Relaxed surfaces of SrLa3Cu2N4 (Amm2)

Miller indices refer to the conventional cell with roughly a = 5.4 Å, b = 5.4 Å, c = 12.4 Å. A slab's termination, or an adsorbate's site, needn't be the most stable one. Unless it was free, the lattice is the bulk crystal's, which may come from another functional.

A (100) slab with CuLaN2Sr beyond the crystal's formula (Cu5La7N10Sr3), relaxed in r2SCAN:
25
Lattice="5.3639 0 0 2.6819 6.1025 0 0 0 26.3554" pbc="T T F"
Sr 5.364 4.24 7.801
La 2.682 1.925 7.882
N 2.682 4.162 7.944
Cu 2.682 6.042 7.9
N 5.364 1.774 8.004
N 2.682 1.933 10.41
Cu 2.682 0.041 10.467
La 5.364 1.893 10.51
N 5.364 4.282 10.454
La 2.682 4.35 10.5
N 5.364 1.815 13.178
La 2.682 1.867 13.178
N 2.682 4.185 13.178
Sr 5.364 4.35 13.178
Cu 2.682 6.067 13.178
La 5.364 1.893 15.846
Cu 2.682 0.041 15.889
N 2.682 1.933 15.946
N 5.364 4.282 15.902
La 2.682 4.35 15.856
N 5.364 1.774 18.352
N 2.682 4.162 18.412
La 2.682 1.925 18.473
Cu 2.682 6.042 18.455
Sr 5.364 4.24 18.554

A (100) slab with La2N4Sr2 beyond the crystal's formula (Cu8La14N20Sr6), relaxed in r2SCAN:
48
Lattice="6.6658 0 0 2.3496 9.8212 0 0 0 26.3554" pbc="T T F"
Sr 3.891 1.711 7.829
Sr 1.679 6.594 7.828
La 7.329 3.21 7.907
N 2.687 4.119 7.94
Cu 4.404 4.874 7.874
N 7.266 9.043 7.943
Cu 8.978 9.795 7.882
N 1.631 0.704 8.037
N 6.068 5.602 7.997
La 5.196 8.157 7.991
N 7.365 3.235 10.44
N 1.563 6.52 10.449
N 5.392 8.248 10.421
La 1.826 0.765 10.534
N 3.945 1.756 10.476
Cu 5.638 2.481 10.496
La 2.837 4.296 10.503
La 6.161 5.686 10.522
La 7.536 9.04 10.49
N 1.652 0.714 13.15
La 5.168 8.132 13.131
Sr 3.983 1.75 13.198
La 7.326 3.221 13.225
N 2.76 4.145 13.167
Cu 4.476 4.896 13.18
N 6.16 5.624 13.206
Sr 1.825 6.66 13.158
N 7.268 9.056 13.188
Cu 8.984 9.806 13.175
La 1.653 0.775 15.833
La 6.333 5.676 15.821
N 3.721 1.609 15.906
N 0.885 3.337 15.935
La 3.028 4.129 15.865
N 1.786 6.666 15.879
Cu 3.48 7.391 15.859
N 5.206 8.146 15.916
La 7.345 9.207 15.853
N 6.139 5.615 18.319
N 1.56 0.692 18.358
La 7.354 3.246 18.365
N 2.758 4.132 18.412
La 5.171 8.121 18.448
N 7.195 9.03 18.416
Sr 3.837 1.683 18.527
Cu 4.47 4.884 18.473
Sr 1.733 6.622 18.526
Cu 8.912 9.785 18.481
